Relaxed crystal structures

Ta3Mo (Immm), relaxed in r2SCAN:
{"group": "Immm", "cell": {"a": 3.245, "b": 4.627, "c": 9.251}, "sites": [["Ta", "2a", 0, 0, 0], ["Ta", "4j", 0.5, 0, 0.2612], ["Mo", "2c", 0.5, 0.5, 0]]}

MoPd3 (Pmmn), relaxed in r2SCAN:
{"group": "Pmmn", "origin": 2, "cell": {"a": 4.548, "b": 5.404, "c": 4.823}, "sites": [["Mo", "2a", 0.25, 0.25, 0.1582], ["Pd", "2b", 0.25, 0.75, 0.152], ["Pd", "4e", 0.25, 0.0002, 0.6621]]}
